Relaxed structures from a DFT study of SiClOCH3 adsorbed on Si-terminated NbSi2(10-12)

They can include metastable forms and reference structures, such as a clean host or a free molecule. Learned potentials proposed many of the starting structures, and made any amorphous part.

A slab (CClH3Nb27OSi61), relaxed in rev-vdW-DF2 with the first 45 atoms held:
94
Lattice="14.3393 0 0 -4.658 10.7008 0 0 0 25" pbc="T T F"
Si 10.837 1.617 6
Si 6.56 2.243 6.037
Si -0.275 5.184 6
Si 9.787 5.81 6.037
Si 2.952 8.751 6
Si -1.325 9.377 6.037
Si 13.782 0.504 6.487
Si 2.67 4.071 6.487
Si 5.897 7.638 6.487
Nb 8.364 0.541 6.881
Si 4.105 1.081 6.863
Nb 11.592 4.108 6.881
Si 7.332 4.648 6.863
Nb 0.479 7.674 6.881
Si 10.559 8.215 6.863
Nb 0.284 2.986 7.313
Nb 3.511 6.553 7.313
Nb 6.738 10.12 7.313
Nb 1.702 0.082 7.744
Nb 4.929 3.648 7.744
Nb 8.156 7.215 7.744
Si 9.119 3.031 7.763
Si -1.993 6.598 7.763
Si 1.234 10.165 7.763
Si 12.238 1.901 8.138
Si 1.126 5.468 8.138
Si 4.353 9.035 8.138
Si 6.803 2.023 8.588
Si 2.526 2.649 8.626
Si 10.03 5.59 8.588
Si 5.753 6.216 8.626
Si -1.082 9.157 8.588
Si 8.981 9.783 8.626
Si 9.748 0.911 9.076
Si -1.364 4.478 9.076
Si 1.863 8.045 9.076
Nb 4.331 0.947 9.47
Si 0.071 1.487 9.451
Nb 7.558 4.514 9.47
Si 3.298 5.054 9.451
Nb 10.785 8.081 9.47
Si 6.525 8.621 9.451
Nb 10.589 3.393 9.901
Nb -0.523 6.96 9.901
Nb 2.704 10.526 9.901
Nb 12.003 0.488 10.301
Nb 0.885 4.052 10.314
Si 8.322 6.994 10.318
Nb 4.126 7.617 10.309
Si -2.808 10.556 10.32
Si 5.097 3.434 10.385
Si 8.227 2.303 10.711
Si 11.444 5.873 10.707
Si 0.347 9.435 10.707
Si 2.799 2.432 11.104
Si 12.839 3.05 11.169
Si 6.004 5.984 11.184
Si 1.731 6.627 11.2
Si 4.947 10.186 11.169
Si 9.182 9.571 11.255
Si 5.703 1.32 11.697
Si 8.918 4.888 11.743
Si -2.178 8.454 11.707
Nb 6.763 8.509 12.043
Nb 0.344 1.389 12.065
Nb 3.52 4.92 12.128
Si 10.484 1.876 12.19
Si -0.683 5.499 12.181
Si 2.567 9.019 12.221
Nb 3.344 0.185 12.408
Nb 9.805 7.339 12.409
Nb 6.639 3.78 12.471
Si 12.301 0.252 12.94
Nb 7.977 0.885 12.857
Nb 11.204 4.455 12.858
Si 4.401 7.431 12.905
Nb 0.082 8.018 12.861
Si 1.085 3.826 12.951
Si 7.358 6.229 13.237
Si -3.689 9.734 13.217
Si 3.143 2.519 13.45
Si 12.866 2.657 13.575
Si 9.008 3.243 13.599
Si 1.617 6.142 13.625
Si -2.205 6.86 13.604
Si 4.994 9.806 13.586
Si 1.051 10.402 13.603
Si 5.021 4.949 14.2
O 5.696 3.407 14.611
H 6.686 1.989 15.724
C 6.329 3.02 15.847
H 7.18 3.683 16.07
Cl 4.846 5.885 16.064
H 5.588 3.074 16.655

A slab (CClH3Nb27OSi61), relaxed in rev-vdW-DF2 with the first 45 atoms held:
94
Lattice="14.3393 0 0 -4.658 10.7008 0 0 0 25" pbc="T T F"
Si 10.837 1.617 6
Si 6.56 2.243 6.037
Si -0.275 5.184 6
Si 9.787 5.81 6.037
Si 2.952 8.751 6
Si -1.325 9.377 6.037
Si 13.782 0.504 6.487
Si 2.67 4.071 6.487
Si 5.897 7.638 6.487
Nb 8.364 0.541 6.881
Si 4.105 1.081 6.863
Nb 11.592 4.108 6.881
Si 7.332 4.648 6.863
Nb 0.479 7.674 6.881
Si 10.559 8.215 6.863
Nb 0.284 2.986 7.313
Nb 3.511 6.553 7.313
Nb 6.738 10.12 7.313
Nb 1.702 0.082 7.744
Nb 4.929 3.648 7.744
Nb 8.156 7.215 7.744
Si 9.119 3.031 7.763
Si -1.993 6.598 7.763
Si 1.234 10.165 7.763
Si 12.238 1.901 8.138
Si 1.126 5.468 8.138
Si 4.353 9.035 8.138
Si 6.803 2.023 8.588
Si 2.526 2.649 8.626
Si 10.03 5.59 8.588
Si 5.753 6.216 8.626
Si -1.082 9.157 8.588
Si 8.981 9.783 8.626
Si 9.748 0.911 9.076
Si -1.364 4.478 9.076
Si 1.863 8.045 9.076
Nb 4.331 0.947 9.47
Si 0.071 1.487 9.451
Nb 7.558 4.514 9.47
Si 3.298 5.054 9.451
Nb 10.785 8.081 9.47
Si 6.525 8.621 9.451
Nb 10.589 3.393 9.901
Nb -0.523 6.96 9.901
Nb 2.704 10.526 9.901
Nb 12.01 0.49 10.318
Si 5.079 3.416 10.321
Nb 0.897 4.058 10.307
Si 8.335 7.003 10.338
Nb 4.111 7.63 10.301
Si -2.798 10.559 10.318
Si 8.215 2.305 10.713
Si 11.433 5.888 10.722
Si 0.33 9.447 10.708
Si 12.858 3.045 11.139
Si 5.927 5.978 11.18
Si 1.726 6.623 11.162
Si 4.947 10.201 11.184
Si 2.728 2.432 11.261
Si 9.183 9.546 11.257
Si 5.704 1.326 11.714
Si 8.921 4.922 11.714
Si -2.191 8.462 11.713
Nb 0.319 1.374 12.036
Nb 3.533 4.944 12.037
Nb 6.743 8.508 12.034
Si 10.467 1.87 12.207
Si -0.665 5.46 12.189
Si 2.574 9.031 12.204
Nb 3.355 0.201 12.406
Nb 6.577 3.777 12.41
Nb 9.791 7.342 12.506
Nb 0.09 8.018 12.848
Nb 7.96 0.868 12.868
Si 1.141 3.815 12.943
Nb 11.202 4.426 12.853
Si 4.383 7.343 12.932
Si 12.274 0.183 12.962
Si 4.201 2.631 13.215
Si 7.248 6.223 13.173
Si -3.691 9.797 13.212
Si 12.803 2.544 13.526
Si 8.891 3.255 13.539
Si 1.743 6.202 13.559
Si -2.103 6.89 13.644
Si 4.881 9.697 13.582
Si 1.028 10.429 13.603
O 9.374 6.754 14.866
Si 10.546 5.533 14.963
H 8.068 8.213 15.493
C 8.971 7.714 15.869
H 9.773 8.455 16.006
H 8.76 7.191 16.81
Cl 10.848 5.25 16.999

A slab (CClH3Nb27OSi61), relaxed in rev-vdW-DF2 with the first 45 atoms held:
94
Lattice="14.3393 0 0 -4.658 10.7008 0 0 0 25" pbc="T T F"
Si 10.837 1.617 6
Si 6.56 2.243 6.037
Si -0.275 5.184 6
Si 9.787 5.81 6.037
Si 2.952 8.751 6
Si -1.325 9.377 6.037
Si 13.782 0.504 6.487
Si 2.67 4.071 6.487
Si 5.897 7.638 6.487
Nb 8.364 0.541 6.881
Si 4.105 1.081 6.863
Nb 11.592 4.108 6.881
Si 7.332 4.648 6.863
Nb 0.479 7.674 6.881
Si 10.559 8.215 6.863
Nb 0.284 2.986 7.313
Nb 3.511 6.553 7.313
Nb 6.738 10.12 7.313
Nb 1.702 0.082 7.744
Nb 4.929 3.648 7.744
Nb 8.156 7.215 7.744
Si 9.119 3.031 7.763
Si -1.993 6.598 7.763
Si 1.234 10.165 7.763
Si 12.238 1.901 8.138
Si 1.126 5.468 8.138
Si 4.353 9.035 8.138
Si 6.803 2.023 8.588
Si 2.526 2.649 8.626
Si 10.03 5.59 8.588
Si 5.753 6.216 8.626
Si -1.082 9.157 8.588
Si 8.981 9.783 8.626
Si 9.748 0.911 9.076
Si -1.364 4.478 9.076
Si 1.863 8.045 9.076
Nb 4.331 0.947 9.47
Si 0.071 1.487 9.451
Nb 7.558 4.514 9.47
Si 3.298 5.054 9.451
Nb 10.785 8.081 9.47
Si 6.525 8.621 9.451
Nb 10.589 3.393 9.901
Nb -0.523 6.96 9.901
Nb 2.704 10.526 9.901
Nb 12.005 0.494 10.303
Si 5.091 3.423 10.32
Nb 0.89 4.065 10.309
Si 8.315 6.994 10.322
Nb 4.121 7.625 10.313
Si -2.819 10.555 10.318
Si 8.22 2.313 10.707
Si 11.44 5.874 10.709
Si 0.334 9.418 10.749
Si 2.72 2.432 11.222
Si 12.836 3.062 11.177
Si 5.956 5.999 11.25
Si 1.722 6.639 11.176
Si 9.182 9.568 11.247
Si 4.955 10.197 11.167
Si 5.709 1.321 11.726
Si 8.927 4.901 11.712
Si -2.175 8.471 11.701
Nb 0.306 1.378 12.03
Nb 3.539 4.957 12.039
Nb 6.766 8.516 12.035
Si 10.469 1.892 12.201
Si -0.618 5.432 12.198
Si 2.581 9.021 12.198
Nb 3.35 0.22 12.433
Nb 6.584 3.772 12.412
Nb 9.811 7.35 12.421
Nb 7.993 0.903 12.849
Si 12.27 0.215 12.942
Nb 11.184 4.423 12.853
Nb 0.069 8.007 12.942
Si 1.185 3.758 12.951
Si 4.398 7.375 12.952
Si 4.173 2.672 13.18
Si 7.408 6.209 13.218
Si -3.68 9.787 13.238
Si -2.224 6.753 13.496
Si 12.789 2.572 13.573
Si 8.921 3.292 13.597
Si 1.737 6.168 13.559
Si 4.954 9.758 13.562
Si 1.163 10.447 13.637
Si -0.989 10.241 14.825
O -0.704 8.601 15.171
H -0.306 6.931 16.303
C -0.161 8.017 16.374
H 0.914 8.246 16.443
Cl 3.372 0.436 16.68
H -0.692 8.417 17.246

A slab (CClH3Nb27OSi61), relaxed in rev-vdW-DF2 with the first 45 atoms held:
94
Lattice="14.3393 0 0 -4.658 10.7008 0 0 0 25" pbc="T T F"
Si 10.837 1.617 6
Si 6.56 2.243 6.037
Si -0.275 5.184 6
Si 9.787 5.81 6.037
Si 2.952 8.751 6
Si -1.325 9.377 6.037
Si 13.782 0.504 6.487
Si 2.67 4.071 6.487
Si 5.897 7.638 6.487
Nb 8.364 0.541 6.881
Si 4.105 1.081 6.863
Nb 11.592 4.108 6.881
Si 7.332 4.648 6.863
Nb 0.479 7.674 6.881
Si 10.559 8.215 6.863
Nb 0.284 2.986 7.313
Nb 3.511 6.553 7.313
Nb 6.738 10.12 7.313
Nb 1.702 0.082 7.744
Nb 4.929 3.648 7.744
Nb 8.156 7.215 7.744
Si 9.119 3.031 7.763
Si -1.993 6.598 7.763
Si 1.234 10.165 7.763
Si 12.238 1.901 8.138
Si 1.126 5.468 8.138
Si 4.353 9.035 8.138
Si 6.803 2.023 8.588
Si 2.526 2.649 8.626
Si 10.03 5.59 8.588
Si 5.753 6.216 8.626
Si -1.082 9.157 8.588
Si 8.981 9.783 8.626
Si 9.748 0.911 9.076
Si -1.364 4.478 9.076
Si 1.863 8.045 9.076
Nb 4.331 0.947 9.47
Si 0.071 1.487 9.451
Nb 7.558 4.514 9.47
Si 3.298 5.054 9.451
Nb 10.785 8.081 9.47
Si 6.525 8.621 9.451
Nb 10.589 3.393 9.901
Nb -0.523 6.96 9.901
Nb 2.704 10.526 9.901
Nb 11.997 0.493 10.307
Si 5.098 3.432 10.324
Nb 0.896 4.055 10.323
Si 8.311 6.996 10.319
Nb 4.12 7.625 10.309
Si -2.814 10.56 10.326
Si 8.227 2.301 10.71
Si 11.447 5.874 10.711
Si 0.356 9.425 10.695
Si 2.755 2.436 11.212
Si 12.832 3.075 11.185
Si 5.96 5.996 11.248
Si 1.71 6.638 11.177
Si 9.189 9.572 11.231
Si 4.948 10.199 11.184
Si 5.736 1.291 11.706
Si 8.938 4.907 11.709
Si -2.182 8.457 11.708
Nb 3.528 4.97 12.014
Nb 6.764 8.517 12.037
Nb 0.322 1.403 12.062
Si 10.467 1.906 12.204
Si -0.662 5.47 12.231
Si 2.576 9.036 12.216
Nb 3.349 0.193 12.406
Nb 6.6 3.766 12.41
Nb 9.799 7.345 12.409
Si 12.296 0.207 12.947
Nb 7.965 0.884 12.875
Si 1.147 3.853 12.942
Nb 11.192 4.457 12.864
Si 4.38 7.369 12.947
Nb 0.076 8.031 12.863
Si 4.276 2.727 13.186
Si 7.403 6.199 13.22
Si -3.72 9.741 13.231
Si 12.752 2.568 13.583
Si 8.923 3.293 13.59
Si 1.745 6.236 13.581
Si -2.196 6.859 13.608
Si 4.918 9.729 13.58
Si 1.038 10.421 13.611
Si 2.133 1.449 14.231
O 3.446 2.59 14.843
H 2.491 4.232 15.747
H 4.294 4.254 15.742
C 3.401 3.627 15.868
Cl 1.141 1.222 16.065
H 3.404 3.127 16.843

A slab (CClH3Nb27OSi61), relaxed in rev-vdW-DF2 with the first 45 atoms held:
94
Lattice="14.3393 0 0 -4.658 10.7008 0 0 0 25" pbc="T T F"
Si 10.837 1.617 6
Si 6.56 2.243 6.037
Si -0.275 5.184 6
Si 9.787 5.81 6.037
Si 2.952 8.751 6
Si -1.325 9.377 6.037
Si 13.782 0.504 6.487
Si 2.67 4.071 6.487
Si 5.897 7.638 6.487
Nb 8.364 0.541 6.881
Si 4.105 1.081 6.863
Nb 11.592 4.108 6.881
Si 7.332 4.648 6.863
Nb 0.479 7.674 6.881
Si 10.559 8.215 6.863
Nb 0.284 2.986 7.313
Nb 3.511 6.553 7.313
Nb 6.738 10.12 7.313
Nb 1.702 0.082 7.744
Nb 4.929 3.648 7.744
Nb 8.156 7.215 7.744
Si 9.119 3.031 7.763
Si -1.993 6.598 7.763
Si 1.234 10.165 7.763
Si 12.238 1.901 8.138
Si 1.126 5.468 8.138
Si 4.353 9.035 8.138
Si 6.803 2.023 8.588
Si 2.526 2.649 8.626
Si 10.03 5.59 8.588
Si 5.753 6.216 8.626
Si -1.082 9.157 8.588
Si 8.981 9.783 8.626
Si 9.748 0.911 9.076
Si -1.364 4.478 9.076
Si 1.863 8.045 9.076
Nb 4.331 0.947 9.47
Si 0.071 1.487 9.451
Nb 7.558 4.514 9.47
Si 3.298 5.054 9.451
Nb 10.785 8.081 9.47
Si 6.525 8.621 9.451
Nb 10.589 3.393 9.901
Nb -0.523 6.96 9.901
Nb 2.704 10.526 9.901
Nb 12.005 0.491 10.314
Si 5.065 3.422 10.319
Nb 0.892 4.062 10.303
Si 8.317 6.993 10.32
Nb 4.119 7.632 10.309
Si -2.798 10.561 10.323
Si 8.223 2.287 10.747
Si 11.446 5.878 10.709
Si 0.33 9.442 10.71
Si 2.73 2.434 11.242
Si 12.838 3.066 11.172
Si 5.945 5.992 11.222
Si 1.722 6.631 11.18
Si 9.184 9.566 11.25
Si 4.947 10.21 11.182
Si 5.713 1.341 11.701
Si 8.943 4.89 11.712
Si -2.183 8.469 11.712
Nb 0.313 1.383 12.035
Nb 3.531 4.946 12.032
Nb 6.766 8.522 12.037
Si 10.475 1.885 12.209
Si -0.645 5.458 12.201
Si 2.608 8.999 12.2
Nb 3.359 0.219 12.423
Nb 6.589 3.784 12.438
Nb 9.813 7.341 12.411
Nb 7.964 0.871 12.938
Si 1.158 3.778 12.942
Nb 11.215 4.464 12.859
Si 4.407 7.324 12.949
Nb 0.073 7.993 12.854
Si 12.289 0.232 12.953
Si 4.199 2.652 13.242
Si 7.409 6.241 13.166
Si -3.702 9.775 13.219
Si 1.007 10.334 13.497
Si 12.826 2.61 13.566
Si 9.018 3.317 13.608
Si 1.667 6.133 13.575
Si -2.192 6.858 13.597
Si 4.954 9.715 13.563
Si 6.789 3.305 14.878
H 5.299 5.632 15.637
Cl 7.368 1.374 15.657
O 6.498 4.038 16.315
C 5.962 5.361 16.474
H 6.785 6.089 16.536
H 5.392 5.372 17.412
